Crystal record: AgRhGeS4 (Imma)

The starting structure is a guess, made by putting other elements into another crystal's structure, and relaxing or resizing it with learned potentials.

VASP relaxed the cell in r2SCAN, with PBE PAW potentials (S, Ge_d, Rh_pv, Ag), a 500 eV cutoff, Gaussian smearing of 0.02 eV. That geometry also served for the hybrid HSE06 (VASP).

Computing times, on virtual CPUs of a shared AMD EPYC server
Method | k-points | One run
r2SCAN (VASP) | 5×5×5 | not given
SCAN (GPAW) | 5×5×5 | 24 min on 8 CPUs
SCAN+rVV10 (VASP) | 5×5×5 | not given
LC-ωPBE (VASP) | 2×2×2 | not given
HSE06 (VASP) | 2×2×2 | not given
PBEsol+DMFT (w2dynamics) | 6×6×6 | not given
One run is the wall time to compute the 14-atom cell from scratch, at fixed geometry with those k-points, plus any analysis of its bands, orbitals and charges, which differs between methods. Semilocal runs correct the energies, forces and stresses of LC-ωPBE (VASP) and HSE06 (VASP) for a coarse k-mesh, and a single run's time leaves them out. DMFT's k-points and times are for primitive cells, which can have fewer atoms, and one run covers its bands and all the iterations of its loop.

The formation energy's elemental references include the S8 molecule. Optical values are for the mean permittivity over polarisations, from direct transitions, broadened by 0.1 eV or more, and lack excitons, local fields and phonons. They have a k-mesh of their own (8×8×8), which can leave them a few per cent off. For HSE06 they come from the transitions of r2SCAN, all moved by the difference between the direct gaps, which can jump by a few tenths of an eV where that gap changes its k-point or its bands. The onset of absorption is not the band gap. In tests on known crystals, it was typically 23% too low in PBEsol and 8% too low in r2SCAN, but 9% too high with the hybrid HSE06. The HSE06 k-mesh is coarse, which can put its gap about 0.05 eV off.

The crystal is orthorhombic (Imma). Its primitive cell in extended XYZ format, in Å:
14
Lattice="-3.5992 3.6341 5.0248 3.5992 -3.6341 5.0248 3.5992 3.6341 -5.0248" pbc="T T T"
S 0 0.158 2.368
S 3.599 3.476 2.656
S 0 3.476 2.368
S 3.599 0.158 2.656
S 1.54 1.817 0.132
S 2.06 1.817 4.893
S 2.06 -1.817 5.157
S 1.54 5.451 -0.132
Ge 1.8 1.817 2.512
Ge -1.8 1.817 2.512
Rh 0 0 0
Rh 0 3.634 0
Ag 0 1.817 6.212
Ag 3.599 1.817 -1.188

Band gap (eV): r2SCAN gives 0.99, HSE06 gives 1.59
Formation energy (eV/atom): r2SCAN gives −0.486
Volume per atom (Å³): r2SCAN gives 18.78
Onset of strong absorption (10 per μm), in eV: r2SCAN gives 1.71, HSE06 gives 2.17

In r2SCAN the gap is indirect; the valence edge is mainly S p, Rh d and Ag d; the conduction edge is mainly Rh d and S p. LC-ωPBE typically makes a semiconductor's gap 4.5 eV too wide. The hybrid LC-ωPBE in the program VASP disagrees on the band gap, giving 5.90 eV. The machine-learned potential MACE-MPA-0 disagrees on the formation energy, giving −0.337 eV/atom. Dynamical mean-field theory (PBEsol+DMFT in w2dynamics; U = 4.5 eV and J = 0.67 eV on Rh d; a static U of 3 eV on S p) describes the paramagnet at 600 K. Such results depend on U and J, and a gap is typically 0.6 eV off. The paramagnet is an insulator, whose states are 13% Rh d just below the gap and 36% just above. It has a gap of about 1.0 eV and no large unscreened d moment.

At 0 K, the machine-learned potential MACE-MPA-0 finds no imaginary vibration at the zone centre.